Relaxed structures from a DFT study of interstitial N at the coincidence interface of RuAl(110) with N-terminated TiN(111)

They can include metastable forms and reference structures, such as a clean host or a free molecule. Learned potentials proposed many of the starting structures, and made any amorphous part.

A slab (Al78N85Ru78Ti63), relaxed in r2SCAN with the first 68 atoms held:
304
Lattice="-2.9827 8.4365 0 -17.8964 -4.2182 0 0 0 32.23" pbc="T T F"
Ti -1.321 0.802 12.336
Ti -6.276 -0.769 12.412
Ti -9.238 -0.168 12.442
Ti -15.205 1.019 12.412
Ti -4.257 1.421 12.355
Ti -18.213 1.636 12.414
Ti -8.235 4.855 12.425
Ti -11.225 5.445 12.398
Ti -3.301 6.458 12.401
Ti -11.24 -2.417 12.469
Ti -17.233 -1.185 12.519
Ti -12.188 0.432 12.473
Ti -7.21 2.055 12.483
Ti -10.185 2.658 12.524
Ti -13.209 3.204 12.53
Ti -16.2 3.789 12.487
Ti -5.223 4.242 12.515
Ti -19.212 4.401 12.464
Ti -6.272 7.06 12.455
Ti -14.247 -1.791 12.582
Ti -2.273 3.633 12.556
N -3.921 3.05 13.396
N -17.866 3.3 13.392
N -6.909 3.782 13.394
N -1.998 5.39 13.387
N -2.969 8.17 13.4
N -2.942 0.342 13.499
N -0.981 2.365 13.473
N -14.887 2.618 13.476
N -9.933 4.431 13.505
N -4.916 5.973 13.455
N -12.853 -2.908 13.636
N -15.898 -2.361 13.563
N -10.828 -0.698 13.597
N -16.986 0.495 13.564
N -5.899 0.877 13.577
N -8.864 1.602 13.601
N -11.845 2.06 13.577
N -12.892 4.904 13.593
N -7.933 -1.406 13.687
N -13.88 -0.031 13.684
N -7.905 6.545 13.69
Ru -12.301 -0.96 15.003
Ru -15.267 -0.964 15.062
Ru -9.402 -0.799 15.101
Ru -6.415 -0.804 15.058
Al -1.974 1.276 15.077
Ru -9.4 3.31 15.141
Ru -12.399 3.364 15.148
Al -10.833 5.459 15.139
Al -16.813 -3.007 15.232
Ru -18.279 -0.886 15.155
Al -13.861 1.266 15.199
Al -10.934 1.277 15.225
Ru -6.46 3.392 15.242
Ru -6.472 7.604 15.171
Al -13.825 -3.034 15.338
Al -16.813 1.253 15.299
Al -7.927 1.266 15.298
Al -4.974 1.277 15.258
Ru -18.278 3.332 15.291
Ru -3.528 3.348 15.3
Ru -15.349 3.351 15.258
Al -13.794 5.417 15.286
Al -1.943 5.439 15.27
Al -7.901 5.463 15.307
Al -4.966 5.511 15.307
Ru -3.383 7.598 15.253
N -8.947 1.507 4.421
N -8.917 1.604 5.51
N -12.888 -2.909 6.539
N -15.866 -2.298 6.535
N -13.887 -0.092 6.545
N -2.952 0.315 6.486
N -16.861 0.516 6.533
N -0.958 2.528 6.51
N -14.876 2.728 6.544
N -3.967 3.119 6.514
N -17.856 3.328 6.527
N -1.957 5.333 6.51
N -4.944 5.93 6.495
N -7.931 6.529 6.492
N -2.944 8.152 6.5
N -7.925 -1.253 6.556
N -10.899 -0.643 6.584
N -5.984 0.896 6.556
N -11.877 2.087 6.601
N -6.991 3.694 6.556
N -9.886 4.271 6.563
N -12.883 4.933 6.561
Ti -4.584 -0.207 7.25
Ti -4.598 7.637 7.238
Ti -14.551 -3.418 7.303
Ti -17.527 -2.804 7.267
Ti -9.582 -1.789 7.308
Ti -12.588 -1.228 7.303
Ti -15.548 -0.602 7.3
Ti -18.526 0.007 7.273
Ti -13.588 1.606 7.317
Ti -2.617 2.019 7.251
Ti -16.541 2.214 7.29
Ti -5.614 2.607 7.291
Ti -19.52 2.814 7.258
Ti -11.574 3.807 7.326
Ti -14.545 4.422 7.314
Ti -3.613 4.819 7.267
Ti -6.585 5.43 7.26
Ti -9.572 6.009 7.258
Ti -8.559 3.346 7.525
Ti -7.44 0.268 7.551
Ti -10.772 0.939 7.584
N -11.232 -2.389 8.85
N -14.197 -1.791 8.836
N -17.187 -1.182 8.82
N -6.283 -0.78 8.767
N -9.251 -0.144 8.805
N -12.225 0.423 8.826
N -1.299 0.828 8.782
N -15.192 1.022 8.835
N -4.288 1.429 8.796
N -18.18 1.626 8.815
N -7.299 2.033 8.798
N -10.218 2.619 8.828
N -2.281 3.644 8.788
N -16.193 3.842 8.833
N -5.284 4.24 8.792
N -19.181 4.444 8.806
N -8.274 4.849 8.771
N -11.247 5.437 8.841
N -3.28 6.448 8.786
N -6.283 7.051 8.769
N -13.213 3.237 8.854
Ti -2.965 0.285 9.872
Ti -16.837 0.49 9.94
Ti -0.966 2.509 9.916
Ti -3.946 3.103 9.931
Ti -17.834 3.293 9.938
Ti -1.949 5.313 9.925
Ti -4.971 5.92 9.928
Ti -7.977 6.534 9.925
Ti -2.921 8.117 9.875
Ti -12.883 -2.907 9.993
Ti -15.854 -2.31 9.976
Ti -7.967 -1.318 10.002
Ti -10.851 -0.738 10.028
Ti -13.832 -0.121 9.981
Ti -5.942 0.918 9.987
Ti -8.908 1.508 10.018
Ti -11.903 2.13 10.039
Ti -14.872 2.706 9.972
Ti -6.891 3.69 9.988
Ti -9.946 4.322 9.978
Ti -12.907 4.937 9.962
N -17.52 -2.855 11.127
N -2.613 1.966 11.117
N -19.529 2.787 11.117
N -3.613 4.777 11.13
N -6.597 5.411 11.142
N -4.628 7.588 11.103
N -9.579 -1.855 11.225
N -15.534 -0.674 11.225
N -4.61 -0.263 11.161
N -18.522 -0.066 11.167
N -7.585 0.369 11.219
N -10.566 0.979 11.234
N -13.552 1.545 11.215
N -16.536 2.159 11.17
N -5.592 2.592 11.171
N -8.592 3.197 11.192
N -11.574 3.774 11.218
N -14.533 4.357 11.217
N -17.507 4.994 11.191
N -9.568 5.999 11.172
N -12.56 -1.256 11.25
Ru -12.371 1.202 17.228
Ru -0.471 1.229 17.234
Ru -3.415 1.259 17.249
Ru -9.419 5.467 17.227
Ru -15.367 -2.991 17.287
Al -16.83 -0.886 17.312
Al -13.864 -0.891 17.31
Al -10.89 -0.876 17.329
Al -7.873 -0.869 17.347
Al -4.925 -0.863 17.341
Ru -18.329 1.231 17.277
Ru -15.32 1.201 17.251
Ru -9.407 1.203 17.278
Ru -6.418 1.232 17.291
Al -13.821 3.342 17.315
Al -10.876 3.335 17.273
Al -7.937 3.339 17.342
Al -1.893 3.35 17.334
Ru -15.323 5.47 17.3
Ru -12.341 5.484 17.254
Ru -6.437 5.461 17.318
Ru -3.436 5.45 17.284
Al -4.968 7.564 17.326
Al -19.857 3.338 17.374
Al -16.82 3.34 17.385
Al -4.946 3.353 17.416
Al -16.866 -2.987 19.391
Al -13.861 -2.988 19.412
Ru -18.332 -0.875 19.416
Ru -15.354 -0.879 19.405
Ru -12.373 -0.876 19.414
Ru -9.391 -0.876 19.427
Ru -6.406 -0.87 19.426
Al -16.834 1.236 19.396
Al -13.852 1.233 19.395
Al -10.891 1.23 19.4
Al -7.911 1.233 19.416
Al -4.907 1.242 19.405
Al -1.935 1.238 19.39
Ru -18.34 3.348 19.435
Ru -15.335 3.344 19.418
Ru -12.359 3.34 19.387
Ru -9.407 3.34 19.403
Ru -6.431 3.338 19.446
Ru -3.414 3.343 19.437
Al -4.923 5.449 19.418
Al -13.84 5.45 19.413
Al -10.877 5.455 19.404
Al -7.927 5.452 19.407
Al -1.934 5.457 19.41
Ru -6.414 7.567 19.427
Ru -3.443 7.566 19.426
Ru -15.359 -2.985 21.525
Al -16.843 -0.875 21.523
Al -13.866 -0.877 21.522
Al -10.882 -0.876 21.527
Al -7.9 -0.872 21.531
Al -4.918 -0.87 21.535
Ru -18.332 1.236 21.525
Ru -15.351 1.234 21.522
Ru -12.372 1.231 21.526
Ru -9.397 1.233 21.53
Ru -6.41 1.237 21.534
Ru -3.423 1.24 21.53
Ru -0.445 1.237 21.526
Al -19.836 3.343 21.525
Al -16.839 3.344 21.519
Al -13.85 3.342 21.513
Al -10.886 3.343 21.518
Al -7.918 3.344 21.53
Al -4.918 3.346 21.528
Al -1.927 3.348 21.53
Ru -15.351 5.452 21.528
Ru -12.369 5.453 21.531
Ru -9.394 5.456 21.534
Ru -6.417 5.453 21.531
Ru -3.428 5.454 21.532
Al -4.922 7.563 21.534
Al -16.848 -2.982 23.631
Al -13.864 -2.983 23.628
Ru -18.336 -0.873 23.621
Ru -15.355 -0.875 23.619
Ru -12.374 -0.876 23.621
Ru -9.392 -0.873 23.626
Ru -6.409 -0.87 23.628
Al -16.843 1.235 23.629
Al -13.863 1.234 23.63
Al -10.885 1.234 23.635
Al -7.904 1.236 23.635
Al -4.917 1.237 23.636
Al -1.932 1.237 23.636
Ru -18.336 3.344 23.617
Ru -15.352 3.344 23.615
Ru -12.373 3.344 23.619
Ru -9.396 3.344 23.624
Ru -6.412 3.345 23.624
Ru -3.426 3.346 23.623
Al -13.863 5.453 23.634
Al -10.882 5.454 23.64
Al -7.903 5.455 23.639
Al -4.921 5.455 23.634
Al -1.931 5.454 23.629
Ru -6.409 7.566 23.627
Ru -3.424 7.563 23.623
Ru -15.356 -2.983 25.723
Al -16.845 -0.871 25.706
Al -13.866 -0.872 25.706
Al -10.885 -0.874 25.71
Al -7.901 -0.872 25.713
Al -4.917 -0.875 25.713
Ru -18.335 1.239 25.722
Ru -15.354 1.24 25.724
Ru -12.375 1.236 25.728
Ru -9.393 1.235 25.73
Ru -6.407 1.236 25.728
Ru -3.425 1.236 25.729
Ru -0.44 1.237 25.727
Al -19.828 3.345 25.706
Al -16.846 3.346 25.702
Al -13.864 3.347 25.705
Al -10.886 3.345 25.709
Al -7.903 3.344 25.71
Al -4.917 3.345 25.709
Al -1.931 3.346 25.707
Ru -15.359 5.454 25.724
Ru -12.375 5.456 25.73
Ru -9.394 5.453 25.733
Ru -6.408 5.451 25.73
Ru -3.424 5.454 25.724
Al -4.916 7.562 25.71

A slab (Al78N85Ru78Ti63), relaxed in r2SCAN with the first 68 atoms held:
304
Lattice="-2.9827 8.4365 0 -17.8964 -4.2182 0 0 0 32.23" pbc="T T F"
Ti -1.321 0.802 12.336
Ti -6.276 -0.769 12.412
Ti -9.238 -0.168 12.442
Ti -15.205 1.019 12.412
Ti -4.257 1.421 12.355
Ti -18.213 1.636 12.414
Ti -8.235 4.855 12.425
Ti -11.225 5.445 12.398
Ti -3.301 6.458 12.401
Ti -11.24 -2.417 12.469
Ti -17.233 -1.185 12.519
Ti -12.188 0.432 12.473
Ti -7.21 2.055 12.483
Ti -10.185 2.658 12.524
Ti -13.209 3.204 12.53
Ti -16.2 3.789 12.487
Ti -5.223 4.242 12.515
Ti -19.212 4.401 12.464
Ti -6.272 7.06 12.455
Ti -14.247 -1.791 12.582
Ti -2.273 3.633 12.556
N -3.921 3.05 13.396
N -17.866 3.3 13.392
N -6.909 3.782 13.394
N -1.998 5.39 13.387
N -2.969 8.17 13.4
N -2.942 0.342 13.499
N -0.981 2.365 13.473
N -14.887 2.618 13.476
N -9.933 4.431 13.505
N -4.916 5.973 13.455
N -12.853 -2.908 13.636
N -15.898 -2.361 13.563
N -10.828 -0.698 13.597
N -16.986 0.495 13.564
N -5.899 0.877 13.577
N -8.864 1.602 13.601
N -11.845 2.06 13.577
N -12.892 4.904 13.593
N -7.933 -1.406 13.687
N -13.88 -0.031 13.684
N -7.905 6.545 13.69
Ru -12.301 -0.96 15.003
Ru -15.267 -0.964 15.062
Ru -9.402 -0.799 15.101
Ru -6.415 -0.804 15.058
Al -1.974 1.276 15.077
Ru -9.4 3.31 15.141
Ru -12.399 3.364 15.148
Al -10.833 5.459 15.139
Al -16.813 -3.007 15.232
Ru -18.279 -0.886 15.155
Al -13.861 1.266 15.199
Al -10.934 1.277 15.225
Ru -6.46 3.392 15.242
Ru -6.472 7.604 15.171
Al -13.825 -3.034 15.338
Al -16.813 1.253 15.299
Al -7.927 1.266 15.298
Al -4.974 1.277 15.258
Ru -18.278 3.332 15.291
Ru -3.528 3.348 15.3
Ru -15.349 3.351 15.258
Al -13.794 5.417 15.286
Al -1.943 5.439 15.27
Al -7.901 5.463 15.307
Al -4.966 5.511 15.307
Ru -3.383 7.598 15.253
N -15.862 -2.291 6.54
N -7.932 -1.292 6.541
N -2.956 0.321 6.501
N -16.857 0.519 6.537
N -5.947 0.921 6.52
N -8.925 1.519 6.55
N -0.954 2.533 6.513
N -3.948 3.134 6.51
N -17.85 3.335 6.534
N -6.937 3.729 6.523
N -9.92 4.326 6.541
N -1.95 5.342 6.513
N -4.942 5.941 6.506
N -7.933 6.54 6.518
N -2.943 8.158 6.506
N -12.888 -2.898 6.559
N -10.907 -0.689 6.56
N -13.879 -0.087 6.559
N -11.898 2.117 6.564
N -14.872 2.725 6.558
N -12.898 4.932 6.558
Ti -2.617 2.022 7.248
Ti -4.607 7.644 7.237
Ti -14.542 -3.407 7.305
Ti -17.524 -2.799 7.264
Ti -9.581 -1.805 7.302
Ti -12.555 -1.201 7.317
Ti -15.535 -0.594 7.3
Ti -4.616 -0.191 7.252
Ti -18.522 0.013 7.269
Ti -7.596 0.407 7.294
Ti -10.57 1.007 7.322
Ti -13.548 1.609 7.317
Ti -16.531 2.217 7.289
Ti -5.604 2.622 7.269
Ti -19.515 2.823 7.255
Ti -8.588 3.219 7.294
Ti -11.57 3.818 7.309
Ti -14.55 4.423 7.317
Ti -3.614 4.832 7.263
Ti -6.6 5.428 7.265
Ti -9.584 6.028 7.278
N -17.191 -1.181 8.83
N -6.275 -0.77 8.815
N -9.256 -0.167 8.844
N -1.297 0.831 8.792
N -4.285 1.434 8.798
N -18.181 1.627 8.824
N -7.264 2.037 8.83
N -2.278 3.647 8.799
N -16.194 3.843 8.845
N -5.275 4.248 8.796
N -19.182 4.446 8.815
N -8.261 4.843 8.815
N -11.241 5.444 8.837
N -3.276 6.45 8.797
N -6.273 7.054 8.796
N -11.236 -2.387 8.858
N -14.208 -1.79 8.858
N -12.23 0.42 8.861
N -15.201 1.017 8.852
N -10.243 2.635 8.852
N -13.215 3.235 8.858
Ti -2.967 0.286 9.872
Ti -16.839 0.49 9.937
Ti -5.959 0.901 9.931
Ti -0.97 2.51 9.912
Ti -3.957 3.105 9.932
Ti -17.835 3.295 9.937
Ti -9.91 4.327 9.944
Ti -1.953 5.313 9.923
Ti -4.971 5.923 9.925
Ti -7.962 6.53 9.937
Ti -2.923 8.119 9.873
Ti -12.879 -2.907 9.996
Ti -15.857 -2.312 9.978
Ti -7.938 -1.311 9.962
Ti -10.868 -0.714 9.985
Ti -13.838 -0.125 9.979
Ti -8.911 1.514 9.996
Ti -11.892 2.108 9.994
Ti -14.867 2.703 9.97
Ti -6.925 3.719 9.95
Ti -12.897 4.932 9.97
N -17.523 -2.855 11.131
N -2.616 1.968 11.119
N -19.529 2.788 11.119
N -3.614 4.775 11.133
N -6.596 5.405 11.148
N -4.628 7.59 11.108
N -9.574 -1.838 11.206
N -12.56 -1.253 11.249
N -15.541 -0.674 11.231
N -4.615 -0.252 11.157
N -18.524 -0.066 11.171
N -7.584 0.371 11.21
N -10.566 0.978 11.226
N -13.549 1.544 11.211
N -16.536 2.159 11.172
N -5.601 2.583 11.156
N -8.591 3.196 11.189
N -11.568 3.767 11.205
N -14.53 4.357 11.218
N -17.51 4.994 11.196
N -9.571 6.003 11.164
Ru -12.371 1.205 17.23
Ru -0.47 1.228 17.234
Ru -3.413 1.259 17.249
Ru -9.417 5.467 17.224
Ru -15.368 -2.991 17.285
Al -16.829 -0.886 17.312
Al -13.865 -0.889 17.31
Al -10.892 -0.873 17.33
Al -7.873 -0.867 17.342
Al -4.923 -0.861 17.338
Ru -18.327 1.23 17.279
Ru -15.32 1.203 17.253
Ru -9.409 1.206 17.279
Ru -6.418 1.233 17.291
Al -13.822 3.344 17.315
Al -10.877 3.336 17.275
Al -7.937 3.34 17.343
Al -1.892 3.35 17.334
Ru -3.435 5.449 17.285
Ru -15.324 5.471 17.298
Ru -12.342 5.485 17.251
Ru -6.436 5.461 17.317
Al -4.965 7.564 17.326
Al -19.856 3.337 17.376
Al -16.82 3.339 17.387
Al -4.946 3.353 17.416
Al -16.866 -2.989 19.391
Al -13.871 -2.986 19.4
Ru -18.33 -0.876 19.417
Ru -15.357 -0.875 19.407
Ru -12.38 -0.872 19.413
Ru -9.39 -0.874 19.421
Ru -6.403 -0.869 19.42
Al -16.826 1.236 19.407
Al -13.854 1.235 19.407
Al -10.901 1.229 19.414
Al -7.913 1.232 19.416
Al -4.904 1.24 19.402
Al -1.932 1.236 19.389
Ru -18.34 3.343 19.44
Ru -15.336 3.345 19.419
Ru -12.359 3.342 19.389
Ru -9.409 3.337 19.406
Ru -6.431 3.336 19.446
Ru -3.413 3.341 19.437
Al -4.923 5.447 19.416
Al -13.842 5.455 19.404
Al -10.869 5.455 19.389
Al -7.924 5.45 19.403
Al -1.932 5.454 19.413
Ru -6.41 7.565 19.426
Ru -3.442 7.564 19.429
Ru -15.363 -2.99 21.523
Al -16.838 -0.873 21.524
Al -13.87 -0.874 21.523
Al -10.891 -0.853 21.509
Al -7.896 -0.866 21.517
Al -4.915 -0.87 21.527
Ru -18.328 1.23 21.527
Ru -9.398 1.237 21.534
Ru -6.407 1.237 21.528
Ru -3.42 1.237 21.528
Ru -0.442 1.232 21.529
Al -19.832 3.334 21.532
Al -16.831 3.34 21.527
Al -10.894 3.345 21.524
Al -7.919 3.344 21.534
Al -4.919 3.343 21.528
Al -1.926 3.344 21.526
Al -13.854 3.354 21.509
Ru -3.429 5.449 21.53
Ru -15.368 5.452 21.504
Ru -12.354 5.456 21.503
Ru -9.391 5.456 21.526
Ru -6.416 5.451 21.531
Al -4.92 7.56 21.536
Ru -15.343 1.245 21.557
Ru -12.388 1.249 21.563
Al -13.858 5.614 23.461
Al -16.847 -3.002 23.642
Al -13.871 -2.978 23.604
Ru -18.342 -0.887 23.617
Ru -15.361 -0.893 23.626
Ru -12.385 -0.86 23.637
Ru -6.407 -0.867 23.618
Ru -9.369 -0.845 23.624
Al -16.841 1.222 23.647
Al -4.917 1.237 23.627
Al -1.934 1.224 23.637
Al -7.889 1.255 23.632
Ru -18.315 3.331 23.619
Ru -9.415 3.342 23.622
Ru -6.412 3.348 23.625
Ru -3.425 3.342 23.619
Al -7.909 5.448 23.639
Al -1.93 5.45 23.622
Al -10.873 5.466 23.607
Al -4.921 5.451 23.635
Ru -6.415 7.559 23.625
Ru -3.421 7.553 23.626
Al -13.879 1.208 23.712
Al -10.89 1.239 23.653
Ru -15.328 3.344 23.677
Ru -12.402 3.346 23.676
N -13.862 4.349 24.863
Ru -15.305 -2.993 25.722
Al -16.876 -0.945 25.712
Al -13.87 -0.859 25.738
Al -10.846 -0.909 25.724
Al -7.876 -0.868 25.717
Al -4.931 -0.9 25.712
Ru -18.362 1.19 25.722
Ru -9.365 1.213 25.731
Ru -6.394 1.242 25.729
Ru -3.439 1.215 25.723
Ru -0.455 1.203 25.737
Al -19.807 3.342 25.712
Al -16.886 3.276 25.75
Al -7.911 3.344 25.715
Al -4.91 3.348 25.708
Al -1.949 3.311 25.705
Ru -15.412 5.421 25.722
Ru -12.311 5.423 25.721
Ru -9.434 5.443 25.726
Ru -6.417 5.443 25.732
Ru -3.417 5.448 25.721
Al -4.924 7.542 25.712
Ru -15.437 1.159 25.785
Ru -12.306 1.17 25.781
Al -10.847 3.281 25.754
Al -13.879 3.014 26.158

A slab (Al78N85Ru78Ti63), relaxed in r2SCAN with the first 68 atoms held:
304
Lattice="-2.9827 8.4365 0 -17.8964 -4.2182 0 0 0 32.23" pbc="T T F"
Ti -1.321 0.802 12.336
Ti -6.276 -0.769 12.412
Ti -9.238 -0.168 12.442
Ti -15.205 1.019 12.412
Ti -4.257 1.421 12.355
Ti -18.213 1.636 12.414
Ti -8.235 4.855 12.425
Ti -11.225 5.445 12.398
Ti -3.301 6.458 12.401
Ti -11.24 -2.417 12.469
Ti -17.233 -1.185 12.519
Ti -12.188 0.432 12.473
Ti -7.21 2.055 12.483
Ti -10.185 2.658 12.524
Ti -13.209 3.204 12.53
Ti -16.2 3.789 12.487
Ti -5.223 4.242 12.515
Ti -19.212 4.401 12.464
Ti -6.272 7.06 12.455
Ti -14.247 -1.791 12.582
Ti -2.273 3.633 12.556
N -3.921 3.05 13.396
N -17.866 3.3 13.392
N -6.909 3.782 13.394
N -1.998 5.39 13.387
N -2.969 8.17 13.4
N -2.942 0.342 13.499
N -0.981 2.365 13.473
N -14.887 2.618 13.476
N -9.933 4.431 13.505
N -4.916 5.973 13.455
N -12.853 -2.908 13.636
N -15.898 -2.361 13.563
N -10.828 -0.698 13.597
N -16.986 0.495 13.564
N -5.899 0.877 13.577
N -8.864 1.602 13.601
N -11.845 2.06 13.577
N -12.892 4.904 13.593
N -7.933 -1.406 13.687
N -13.88 -0.031 13.684
N -7.905 6.545 13.69
Ru -12.301 -0.96 15.003
Ru -15.267 -0.964 15.062
Ru -9.402 -0.799 15.101
Ru -6.415 -0.804 15.058
Al -1.974 1.276 15.077
Ru -9.4 3.31 15.141
Ru -12.399 3.364 15.148
Al -10.833 5.459 15.139
Al -16.813 -3.007 15.232
Ru -18.279 -0.886 15.155
Al -13.861 1.266 15.199
Al -10.934 1.277 15.225
Ru -6.46 3.392 15.242
Ru -6.472 7.604 15.171
Al -13.825 -3.034 15.338
Al -16.813 1.253 15.299
Al -7.927 1.266 15.298
Al -4.974 1.277 15.258
Ru -18.278 3.332 15.291
Ru -3.528 3.348 15.3
Ru -15.349 3.351 15.258
Al -13.794 5.417 15.286
Al -1.943 5.439 15.27
Al -7.901 5.463 15.307
Al -4.966 5.511 15.307
Ru -3.383 7.598 15.253
N -14.867 2.732 4.401
N -14.892 2.801 5.492
N -15.844 -2.286 6.543
N -7.93 -1.302 6.527
N -10.9 -0.699 6.532
N -2.957 0.316 6.494
N -5.944 0.917 6.515
N -8.916 1.515 6.537
N -0.949 2.526 6.495
N -3.948 3.128 6.505
N -6.938 3.725 6.521
N -9.934 4.313 6.545
N -1.952 5.338 6.497
N -4.941 5.939 6.502
N -7.934 6.533 6.515
N -2.941 8.162 6.494
N -12.851 -2.949 6.579
N -13.866 -0.045 6.578
N -16.838 0.566 6.56
N -11.931 2.093 6.597
N -17.824 3.307 6.567
N -12.948 4.894 6.588
Ti -2.619 2.014 7.246
Ti -4.609 7.642 7.238
Ti -14.541 -3.413 7.321
Ti -17.515 -2.797 7.263
Ti -9.562 -1.804 7.295
Ti -12.536 -1.218 7.296
Ti -15.533 -0.576 7.308
Ti -4.614 -0.198 7.255
Ti -18.545 -0.008 7.26
Ti -7.582 0.401 7.292
Ti -10.532 0.991 7.32
Ti -5.602 2.618 7.272
Ti -19.544 2.818 7.257
Ti -8.583 3.218 7.296
Ti -11.579 3.805 7.327
Ti -3.619 4.827 7.263
Ti -6.598 5.425 7.267
Ti -9.58 6.017 7.279
Ti -16.717 2.161 7.541
Ti -13.386 1.468 7.58
Ti -14.52 4.556 7.552
N -11.243 -2.379 8.805
N -17.185 -1.182 8.821
N -6.277 -0.773 8.804
N -9.262 -0.174 8.819
N -12.236 0.416 8.814
N -1.294 0.831 8.782
N -15.194 1.042 8.813
N -4.282 1.433 8.789
N -18.178 1.633 8.781
N -7.264 2.034 8.821
N -13.238 3.226 8.833
N -2.265 3.648 8.779
N -16.17 3.823 8.816
N -5.27 4.248 8.787
N -19.179 4.448 8.811
N -8.262 4.841 8.806
N -11.247 5.439 8.833
N -3.265 6.455 8.78
N -6.272 7.054 8.787
N -14.211 -1.799 8.861
N -10.245 2.629 8.853
Ti -2.97 0.284 9.874
Ti -5.957 0.899 9.934
Ti -0.973 2.508 9.911
Ti -3.948 3.11 9.931
Ti -9.9 4.328 9.945
Ti -1.919 5.323 9.917
Ti -4.964 5.921 9.927
Ti -7.959 6.531 9.938
Ti -2.928 8.121 9.875
Ti -12.915 -2.925 10.031
Ti -15.872 -2.312 9.967
Ti -7.937 -1.31 9.957
Ti -10.901 -0.736 9.973
Ti -13.89 -0.146 10.028
Ti -16.816 0.461 9.989
Ti -8.91 1.509 9.991
Ti -11.878 2.126 10.037
Ti -14.867 2.697 9.988
Ti -17.835 3.327 9.987
Ti -6.919 3.717 9.951
Ti -12.873 4.917 10.008
N -17.526 -2.856 11.13
N -2.614 1.971 11.115
N -19.534 2.786 11.124
N -3.612 4.776 11.125
N -6.593 5.404 11.145
N -4.624 7.589 11.104
N -9.576 -1.831 11.21
N -15.544 -0.686 11.247
N -4.613 -0.253 11.155
N -18.531 -0.067 11.17
N -7.586 0.369 11.204
N -10.565 0.971 11.223
N -13.546 1.542 11.217
N -16.538 2.159 11.182
N -5.598 2.583 11.153
N -8.589 3.192 11.186
N -11.559 3.77 11.213
N -14.532 4.359 11.222
N -17.518 4.999 11.214
N -9.571 6.005 11.162
N -12.556 -1.254 11.259
Ru -12.37 1.203 17.228
Ru -0.471 1.228 17.234
Ru -3.415 1.259 17.249
Ru -9.419 5.466 17.227
Ru -15.367 -2.992 17.287
Al -16.829 -0.886 17.311
Al -13.864 -0.891 17.309
Al -10.89 -0.875 17.33
Al -7.873 -0.868 17.346
Al -4.926 -0.863 17.341
Ru -18.328 1.231 17.278
Ru -15.32 1.202 17.251
Ru -9.407 1.205 17.278
Ru -6.418 1.232 17.291
Al -13.822 3.343 17.315
Al -10.877 3.336 17.274
Al -7.937 3.34 17.343
Al -1.892 3.35 17.333
Ru -3.436 5.448 17.284
Ru -15.323 5.471 17.3
Ru -12.341 5.484 17.254
Ru -6.436 5.462 17.318
Al -4.966 7.564 17.326
Al -19.857 3.337 17.374
Al -16.819 3.34 17.385
Al -4.947 3.353 17.416
Al -16.866 -2.988 19.391
Al -13.862 -2.989 19.412
Ru -18.332 -0.876 19.416
Ru -15.354 -0.879 19.405
Ru -12.373 -0.877 19.414
Ru -9.39 -0.877 19.426
Ru -6.407 -0.871 19.426
Al -16.834 1.236 19.396
Al -13.853 1.232 19.395
Al -10.891 1.23 19.4
Al -7.911 1.232 19.417
Al -4.907 1.24 19.405
Al -1.935 1.237 19.389
Ru -18.34 3.347 19.436
Ru -15.335 3.344 19.418
Ru -12.359 3.339 19.388
Ru -9.407 3.34 19.404
Ru -6.43 3.337 19.446
Ru -3.414 3.342 19.437
Al -13.84 5.45 19.413
Al -4.923 5.448 19.418
Al -10.877 5.454 19.404
Al -7.926 5.451 19.407
Al -1.934 5.456 19.41
Ru -6.413 7.566 19.427
Ru -3.444 7.565 19.426
Ru -15.36 -2.986 21.525
Al -16.843 -0.876 21.523
Al -13.866 -0.879 21.522
Al -10.883 -0.878 21.526
Al -7.9 -0.874 21.531
Al -4.918 -0.872 21.534
Ru -18.333 1.234 21.525
Ru -15.351 1.232 21.522
Ru -12.373 1.23 21.525
Ru -9.397 1.231 21.53
Ru -6.41 1.235 21.534
Ru -3.423 1.238 21.53
Ru -0.445 1.235 21.526
Al -19.836 3.341 21.525
Al -16.839 3.342 21.519
Al -13.85 3.34 21.514
Al -10.887 3.341 21.518
Al -7.918 3.342 21.531
Al -4.918 3.344 21.529
Al -1.927 3.346 21.53
Ru -15.351 5.451 21.528
Ru -12.369 5.451 21.531
Ru -9.395 5.454 21.534
Ru -6.417 5.451 21.532
Ru -3.429 5.452 21.532
Al -4.922 7.562 21.534
Al -16.848 -2.985 23.631
Al -13.864 -2.986 23.628
Ru -18.336 -0.876 23.621
Ru -15.355 -0.878 23.619
Ru -12.375 -0.878 23.621
Ru -9.392 -0.876 23.625
Ru -6.41 -0.873 23.628
Al -16.843 1.233 23.628
Al -13.863 1.232 23.63
Al -10.885 1.232 23.635
Al -7.904 1.234 23.635
Al -4.917 1.235 23.635
Al -1.932 1.234 23.636
Ru -18.336 3.342 23.617
Ru -15.352 3.342 23.615
Ru -12.373 3.342 23.619
Ru -9.397 3.342 23.624
Ru -6.412 3.342 23.624
Ru -3.426 3.344 23.623
Al -13.863 5.451 23.634
Al -10.883 5.452 23.64
Al -7.903 5.452 23.639
Al -4.921 5.452 23.634
Al -1.931 5.452 23.629
Ru -6.409 7.563 23.627
Ru -3.425 7.561 23.623
Ru -15.356 -2.986 25.723
Al -16.845 -0.874 25.706
Al -13.867 -0.875 25.706
Al -10.886 -0.876 25.71
Al -7.901 -0.875 25.712
Al -4.917 -0.878 25.713
Ru -18.336 1.236 25.722
Ru -15.355 1.238 25.723
Ru -12.375 1.233 25.728
Ru -9.394 1.232 25.73
Ru -6.407 1.234 25.728
Ru -3.425 1.234 25.729
Ru -0.441 1.233 25.727
Al -19.829 3.342 25.706
Al -16.846 3.343 25.703
Al -13.865 3.344 25.705
Al -10.886 3.342 25.71
Al -7.903 3.341 25.71
Al -4.917 3.343 25.709
Al -1.931 3.343 25.708
Ru -6.408 5.448 25.73
Ru -15.359 5.451 25.724
Ru -12.375 5.453 25.73
Ru -9.394 5.45 25.733
Ru -3.424 5.451 25.724
Al -4.916 7.559 25.71
